Relaxed structures from a DFT study of interstitial B at the Σ3 (112)[1-10] symmetric tilt grain boundary in L12 Al3Sc

They can include metastable forms and reference structures, such as a clean host or a free molecule. Learned potentials proposed many of the starting structures, and made any amorphous part.

A slab (180 Al and 60 Sc atoms), relaxed in r2SCAN with the first 40 atoms held:
240
Lattice="11.5587 7.0782 0 -11.5587 7.0782 0 0 0 37.88" pbc="T T F"
Sc -2.837 4.815 17.928
Sc 2.929 4.818 17.918
Sc -2.837 11.892 17.928
Sc 2.929 11.896 17.918
Al -5.735 4.847 17.97
Al 0.047 4.75 18.023
Al 5.824 4.847 17.97
Al 0.047 11.828 18.023
Al -9.948 7.14 18.99
Al -1.516 7.138 18.99
Al 1.611 7.14 18.99
Al 10.043 7.139 18.99
Al -7.164 7.185 18.992
Al -4.304 7.18 18.992
Al 4.395 7.185 18.992
Al 7.255 7.18 18.992
Sc 0.047 2.251 20.009
Sc 0.047 9.329 20.009
Al -7.126 4.617 20.231
Al -4.346 4.615 20.234
Al 4.433 4.617 20.231
Al 7.213 4.615 20.234
Al -1.445 4.704 20.295
Al 1.534 4.707 20.292
Al -1.445 11.782 20.295
Al 1.534 11.785 20.292
Sc -2.911 2.212 20.728
Sc 2.998 2.212 20.741
Al -5.736 9.197 20.747
Al 5.823 9.198 20.747
Sc -2.911 9.29 20.728
Sc 2.998 9.29 20.741
Al -7.139 6.947 21.748
Al 4.42 6.946 21.748
Al -10.132 7.026 21.709
Al -1.352 7.026 21.714
Al 1.427 7.026 21.709
Al 10.207 7.026 21.714
Al -4.331 6.947 21.751
Al 7.228 6.947 21.751
Al -2.567 7.119 6.483
Al 8.993 7.119 6.483
Al 0.104 0.628 6.585
Al 0.103 7.707 6.585
Al -5.496 7.111 6.699
Al 6.064 7.111 6.698
Al 1.716 2.56 7.129
Al 1.717 9.639 7.129
Al -1.658 2.515 7.183
Al -7.133 9.401 7.236
Al 4.426 9.401 7.236
Al -1.658 9.593 7.183
Al -4.278 9.439 7.282
Al 7.281 9.439 7.282
Sc -0.048 4.975 7.475
Sc -0.048 12.054 7.476
Al -5.762 4.741 7.982
Al 5.796 4.741 7.982
Sc 3.019 4.82 8.02
Sc 3.019 11.898 8.019
Sc -2.984 4.819 8.105
Sc -2.984 11.898 8.105
Al -10.014 7.203 8.794
Al 1.545 7.203 8.794
Al -7.167 7.206 8.935
Al -1.417 7.206 8.917
Al 4.391 7.206 8.935
Al 10.142 7.206 8.917
Al -4.237 7.227 9.043
Al 7.321 7.227 9.043
Sc 0.057 2.5 9.683
Al 2.95 2.456 9.708
Al 2.95 9.535 9.708
Sc 0.057 9.578 9.683
Al -2.845 2.462 9.78
Sc -5.726 9.547 9.845
Al -2.845 9.54 9.78
Sc 5.833 9.547 9.845
Al -1.359 4.871 10.49
Al 1.457 4.878 10.461
Al -1.359 11.949 10.49
Al 1.457 11.957 10.461
Al -7.194 4.843 10.57
Al -4.293 4.841 10.613
Al 4.364 4.843 10.57
Al 7.266 4.841 10.613
Al 0.061 0.141 11.38
Sc -8.629 7.208 11.43
Al 0.061 7.219 11.38
Sc 2.929 7.208 11.43
Al -5.741 7.196 11.454
Sc -2.832 7.195 11.476
Al 5.818 7.196 11.454
Sc 8.726 7.195 11.476
Al 1.484 2.497 12.232
Al 1.484 9.575 12.232
Al -1.379 2.488 12.254
Al -7.185 9.549 12.297
Al -4.283 9.549 12.312
Al 4.374 9.549 12.297
Al 7.275 9.549 12.312
Al -1.379 9.567 12.254
Sc -5.737 4.841 13.09
Al -2.827 4.827 13.088
Al 2.919 4.836 13.066
Sc 5.821 4.841 13.09
Sc 0.05 4.856 13.052
Al -2.827 11.905 13.088
Sc 0.05 11.934 13.052
Al 2.92 11.914 13.066
Al -10.072 7.218 13.93
Al -7.195 7.214 13.937
Al -1.385 7.217 13.943
Al 1.487 7.218 13.93
Al 4.364 7.214 13.937
Al 10.173 7.217 13.943
Al -4.279 7.214 13.951
Al 7.28 7.214 13.951
Sc -2.843 2.48 14.847
Al 0.047 2.481 14.799
Sc 2.935 2.485 14.834
Al -5.735 9.573 14.82
Sc -2.843 9.558 14.847
Al 0.047 9.56 14.799
Sc 2.935 9.563 14.834
Al 5.823 9.573 14.82
Al -7.186 4.87 15.548
Al 1.477 4.854 15.547
Al 4.373 4.87 15.548
Al 1.477 11.932 15.547
Al -1.383 4.85 15.555
Al -4.282 4.867 15.556
Al 7.277 4.867 15.556
Al -1.383 11.928 15.555
Sc -5.735 7.219 16.415
Sc 5.824 7.219 16.415
Sc 0.046 0.118 16.476
Al -8.611 7.219 16.455
Al -2.857 7.216 16.465
Sc 0.046 7.196 16.476
Al 2.947 7.219 16.455
Al 8.702 7.216 16.465
Al -1.449 2.395 17.455
Al 1.544 2.396 17.451
Al -1.449 9.473 17.455
Al 1.544 9.474 17.451
Al -7.156 9.507 17.561
Al -4.309 9.504 17.574
Al 4.402 9.506 17.561
Al 7.25 9.504 17.575
Al -2.857 4.576 22.625
Al 2.944 4.574 22.623
Al -2.857 11.655 22.625
Al 2.944 11.652 22.623
Sc -5.739 4.563 22.656
Sc 0.046 4.615 22.651
Sc 5.82 4.563 22.656
Sc 0.046 11.694 22.651
Al -1.382 2.222 23.289
Al 1.465 2.219 23.291
Al -1.382 9.3 23.289
Al 1.465 9.298 23.291
Al -7.175 9.281 23.356
Al -4.29 9.28 23.35
Al 4.383 9.28 23.356
Al 7.268 9.28 23.35
Sc -8.63 6.974 24.237
Al -5.73 6.965 24.233
Al 0.036 6.984 24.223
Sc 2.929 6.974 24.237
Al 5.828 6.965 24.233
Al 0.036 14.062 24.223
Sc -2.843 6.971 24.262
Sc 8.715 6.971 24.262
Al -7.177 4.61 25.11
Al -4.293 4.61 25.101
Al -1.399 4.611 25.089
Al 1.488 4.612 25.101
Al 4.381 4.61 25.11
Al 7.265 4.61 25.101
Al -1.399 11.689 25.089
Al 1.488 11.69 25.1
Al -2.841 2.234 25.895
Sc 0.035 2.249 25.861
Al 2.933 2.243 25.914
Sc -5.723 9.32 25.879
Al -2.841 9.313 25.895
Sc 0.035 9.327 25.861
Al 2.933 9.321 25.914
Sc 5.836 9.32 25.879
Al -10.111 6.968 26.729
Al -7.14 6.963 26.732
Al 1.448 6.968 26.728
Al 4.419 6.963 26.731
Al -4.29 6.959 26.797
Al -1.398 6.962 26.791
Al 7.269 6.959 26.797
Al 10.16 6.962 26.791
Sc -2.843 4.563 27.541
Sc -2.843 11.641 27.541
Al -5.717 4.586 27.65
Al 0.028 4.587 27.639
Sc 2.933 4.627 27.608
Al 5.842 4.586 27.65
Al 0.029 11.665 27.639
Sc 2.933 11.705 27.608
Al 1.449 2.273 28.44
Al -1.379 9.305 28.45
Al -7.139 9.352 28.442
Al 1.449 9.352 28.44
Al 4.42 9.352 28.442
Al -1.379 2.226 28.45
Al -4.306 9.302 28.455
Al 7.253 9.302 28.455
Al -8.625 7.112 28.992
Al 2.934 7.113 28.991
Al -2.844 6.848 29.329
Al 8.715 6.848 29.329
Sc -5.774 6.953 29.366
Sc 0.089 6.952 29.363
Sc 5.785 6.954 29.366
Sc 0.089 14.03 29.363
Al -7.058 4.491 30.185
Al -4.261 4.541 30.177
Al -1.426 4.542 30.18
Al 1.365 4.492 30.178
Al 4.502 4.49 30.185
Al 7.298 4.541 30.177
Al -1.426 11.62 30.18
Al 1.366 11.57 30.178
Sc -2.841 2.107 30.911
Sc 2.938 2.116 30.923
Al 0.013 2.339 30.922
Sc -2.84 9.185 30.911
Sc 2.938 9.194 30.923
Al -5.701 9.417 30.928
Al 0.013 9.417 30.922
Al 5.858 9.417 30.928
Al -8.632 6.219 31.405
Al 2.927 6.218 31.403

A slab (180 Al, 1 B and 60 Sc atoms, net moment 0.1 μB), relaxed in r2SCAN with the first 40 atoms held:
241
Lattice="11.5587 7.0782 0 -11.5587 7.0782 0 0 0 37.88" pbc="T T F"
Sc -2.837 4.815 17.928
Sc 2.929 4.818 17.918
Sc -2.837 11.892 17.928
Sc 2.929 11.896 17.918
Al -5.735 4.847 17.97
Al 0.047 4.75 18.023
Al 5.824 4.847 17.97
Al 0.047 11.828 18.023
Al -9.948 7.14 18.99
Al -1.516 7.138 18.99
Al 1.611 7.14 18.99
Al 10.043 7.139 18.99
Al -7.164 7.185 18.992
Al -4.304 7.18 18.992
Al 4.395 7.185 18.992
Al 7.255 7.18 18.992
Sc 0.047 2.251 20.009
Sc 0.047 9.329 20.009
Al -7.126 4.617 20.231
Al -4.346 4.615 20.234
Al 4.433 4.617 20.231
Al 7.213 4.615 20.234
Al -1.445 4.704 20.295
Al 1.534 4.707 20.292
Al -1.445 11.782 20.295
Al 1.534 11.785 20.292
Sc -2.911 2.212 20.728
Sc 2.998 2.212 20.741
Al -5.736 9.197 20.747
Al 5.823 9.198 20.747
Sc -2.911 9.29 20.728
Sc 2.998 9.29 20.741
Al -7.139 6.947 21.748
Al 4.42 6.946 21.748
Al -10.132 7.026 21.709
Al -1.352 7.026 21.714
Al 1.427 7.026 21.709
Al 10.207 7.026 21.714
Al -4.331 6.947 21.751
Al 7.228 6.947 21.751
Al -2.515 7.121 6.476
Al 9.108 7.058 6.539
Al 0.125 0.652 6.606
Al 5.575 7.413 6.648
Al 0.162 7.668 6.562
Al -5.451 7.113 6.674
B 7.228 6.167 6.929
Al -1.738 2.503 7.142
Al 1.771 2.583 7.077
Al -7.073 9.431 7.204
Al -1.566 9.581 7.193
Al 4.382 9.605 7.191
Al 1.663 9.673 7.165
Al -4.197 9.378 7.31
Al 7.195 9.558 7.27
Sc -0.043 4.948 7.459
Sc 0.002 12.08 7.554
Al 5.864 4.731 7.787
Al -5.771 4.815 8.022
Sc 3.051 4.845 8.006
Sc -2.977 4.84 8.109
Sc 3.007 11.923 8.068
Sc -2.933 11.856 8.166
Al -9.992 7.214 8.806
Al 1.512 7.199 8.823
Al -7.143 7.23 8.924
Al -1.397 7.205 8.917
Al 7.261 7.219 8.908
Al 10.179 7.195 8.963
Al 4.333 7.251 8.971
Al -4.232 7.219 9.054
Sc 0.053 2.497 9.648
Al -2.867 2.44 9.728
Al 2.971 2.471 9.678
Sc 0.056 9.588 9.722
Al 2.936 9.55 9.721
Al -2.819 9.514 9.818
Sc -5.693 9.571 9.818
Sc 5.813 9.571 9.844
Al -1.352 4.861 10.483
Al 1.465 4.867 10.458
Al -1.349 11.944 10.546
Al 1.457 11.975 10.491
Al -4.291 4.841 10.618
Al 7.262 4.842 10.623
Al -7.194 4.86 10.59
Al 4.381 4.858 10.558
Al 0.062 0.15 11.396
Sc -8.623 7.22 11.426
Al 0.064 7.211 11.391
Sc 2.923 7.208 11.432
Al 5.808 7.196 11.433
Sc 8.704 7.193 11.44
Al -5.733 7.206 11.453
Sc -2.822 7.182 11.485
Al -1.383 2.482 12.238
Al 1.484 2.498 12.222
Al -4.278 9.548 12.312
Al 7.269 9.541 12.292
Al -7.177 9.555 12.284
Al -1.373 9.559 12.275
Al 1.486 9.574 12.25
Al 4.373 9.554 12.304
Sc -5.729 4.841 13.092
Al -2.824 4.821 13.089
Sc 0.049 4.847 13.051
Al 2.92 4.832 13.056
Sc 5.819 4.843 13.088
Al -2.828 11.909 13.088
Sc 0.056 11.933 13.069
Al 2.927 11.921 13.076
Al -10.069 7.222 13.931
Al -7.191 7.22 13.935
Al 1.486 7.214 13.933
Al 4.365 7.215 13.935
Al 7.277 7.213 13.939
Al 10.167 7.216 13.934
Al -4.276 7.215 13.954
Al -1.383 7.21 13.951
Sc -2.846 2.478 14.836
Al 0.045 2.477 14.788
Sc 2.936 2.486 14.83
Al -5.733 9.573 14.817
Sc -2.841 9.558 14.85
Al 0.048 9.557 14.809
Sc 2.934 9.563 14.841
Al 5.822 9.568 14.819
Al 1.477 4.848 15.547
Al -7.183 4.871 15.55
Al 4.373 4.869 15.546
Al -1.382 4.844 15.556
Al -4.282 4.864 15.556
Al 7.276 4.867 15.554
Al -1.385 11.93 15.557
Al 1.48 11.933 15.551
Sc -5.733 7.219 16.415
Sc 5.824 7.216 16.413
Sc 0.046 0.118 16.473
Al -8.61 7.221 16.456
Al -2.856 7.215 16.466
Sc 0.047 7.192 16.48
Al 2.949 7.218 16.456
Al 8.701 7.215 16.46
Al 1.544 2.396 17.45
Al -1.449 2.395 17.45
Al -1.45 9.472 17.458
Al 1.544 9.473 17.453
Al -7.155 9.507 17.558
Al -4.309 9.504 17.576
Al 4.404 9.506 17.56
Al 7.25 9.502 17.568
Al -2.857 4.576 22.625
Al 2.944 4.574 22.623
Al -2.857 11.655 22.625
Al 2.944 11.652 22.623
Sc -5.739 4.563 22.656
Sc 0.046 4.615 22.651
Sc 5.82 4.563 22.656
Sc 0.046 11.694 22.652
Al -1.382 2.221 23.289
Al 1.465 2.22 23.291
Al -1.382 9.3 23.289
Al 1.465 9.298 23.291
Al 7.268 9.28 23.35
Al -7.175 9.281 23.356
Al -4.29 9.28 23.35
Al 4.383 9.28 23.356
Sc -8.63 6.974 24.237
Al -5.73 6.966 24.233
Al 0.036 6.984 24.223
Sc 2.929 6.974 24.237
Al 5.828 6.965 24.233
Al 0.036 14.063 24.223
Sc -2.843 6.971 24.262
Sc 8.715 6.971 24.262
Al -7.177 4.61 25.11
Al -4.293 4.61 25.101
Al -1.399 4.611 25.089
Al 1.488 4.612 25.1
Al 4.381 4.61 25.11
Al 7.265 4.61 25.101
Al -1.399 11.689 25.089
Al 1.488 11.691 25.1
Al -2.841 2.234 25.895
Sc 0.035 2.249 25.861
Al 2.933 2.243 25.914
Sc -5.723 9.32 25.879
Al -2.841 9.313 25.895
Sc 0.035 9.328 25.861
Al 2.933 9.321 25.914
Sc 5.836 9.32 25.879
Al -10.111 6.968 26.728
Al -7.14 6.963 26.731
Al 1.448 6.968 26.728
Al 4.419 6.963 26.731
Al -4.289 6.959 26.797
Al -1.398 6.962 26.791
Al 7.269 6.959 26.797
Al 10.16 6.962 26.791
Sc -2.843 4.563 27.541
Sc -2.843 11.641 27.541
Al -5.717 4.586 27.65
Al 0.029 4.587 27.639
Sc 2.933 4.627 27.608
Al 5.842 4.586 27.65
Al 0.029 11.665 27.639
Sc 2.933 11.706 27.607
Al 1.449 2.273 28.44
Al -1.379 9.305 28.45
Al -7.139 9.352 28.442
Al 1.449 9.352 28.44
Al 4.42 9.352 28.442
Al -1.379 2.226 28.45
Al -4.305 9.303 28.455
Al 7.253 9.302 28.455
Al -8.625 7.113 28.992
Al 2.934 7.114 28.991
Al -2.844 6.848 29.329
Al 8.715 6.848 29.329
Sc -5.774 6.954 29.366
Sc 0.089 6.952 29.363
Sc 5.785 6.954 29.366
Sc 0.089 14.031 29.363
Al -7.058 4.491 30.185
Al -4.261 4.541 30.177
Al -1.426 4.542 30.18
Al 1.365 4.492 30.178
Al 4.502 4.49 30.185
Al 7.298 4.541 30.177
Al -1.425 11.62 30.179
Al 1.366 11.571 30.178
Sc -2.841 2.107 30.911
Sc 2.938 2.116 30.923
Al 0.013 2.339 30.922
Sc -2.84 9.185 30.911
Sc 2.938 9.194 30.923
Al -5.701 9.417 30.928
Al 0.013 9.418 30.922
Al 5.858 9.417 30.928
Al -8.631 6.219 31.405
Al 2.927 6.219 31.403
